Relaxed surfaces of Sb2Te2S (R-3m)

Miller indices refer to the conventional cell with roughly a = 4.2 Å, c = 30.9 Å. A slab's termination, or an adsorbate's site, needn't be the most stable one. Unless it was free, the lattice is the bulk crystal's, which may come from another functional.

A (0001) slab (2 S, 4 Sb and 4 Te atoms), relaxed in r2SCAN+D4:
10
Lattice="4.1577 0 0 -2.0788 3.6006 0 0 0 31.1815" pbc="T T F"
Te 0 0 7.152
Sb 2.079 1.2 8.888
S 0 2.4 10.554
Sb 0 0 12.214
Te 2.079 1.2 13.958
Te 0 2.4 17.224
Sb 0 0 18.967
S 2.079 1.2 20.627
Sb 0 2.4 22.293
Te 0 0 24.03
